Relaxed structures from a DFT study of gaseous Mo(OH)3; name: trihydroxomolybdenum

They can include metastable forms and fragments. An ion may have rearranged or come apart. Learned potentials proposed many of the starting structures.

The neutral form of Mo(OH)3 (3 H, 1 Mo and 3 O atoms, quartet), relaxed in ωB97X-D3(BJ):
7
pbc="F F F"
Mo -0.077 -0.055 -0.049
O -0.474 -1.209 1.407
H -0.056 -1.123 2.269
O 1.417 -0.418 -1.164
H 1.349 -0.972 -1.948
O -1.183 1.445 -0.411
H -0.975 2.332 -0.103

The cation of Mo(OH)3 (3 H, 1 Mo and 3 O atoms, charge +1, triplet), relaxed in ωB97X-D3(BJ):
7
pbc="F F F"
Mo -0.148 -0.049 -0.183
O -0.431 -1.009 1.343
H 0.04 -0.978 2.189
O 1.076 -0.85 -1.214
H 1.799 -1.051 -1.82
O -1.028 1.509 -0.119
H -1.309 2.428 -0.196

The anion of Mo(OH)3 (3 H, 1 Mo and 3 O atoms, charge -1, triplet), relaxed in ωB97X-D3(BJ):
7
pbc="F F F"
Mo 0.148 0.042 0.297
O 0.139 1.967 0.112
H -0.266 2.186 -0.739
O -1.307 -0.843 1.21
H -1.96 -1.105 0.547
O 1.695 -0.976 -0.258
H 1.551 -1.271 -1.168
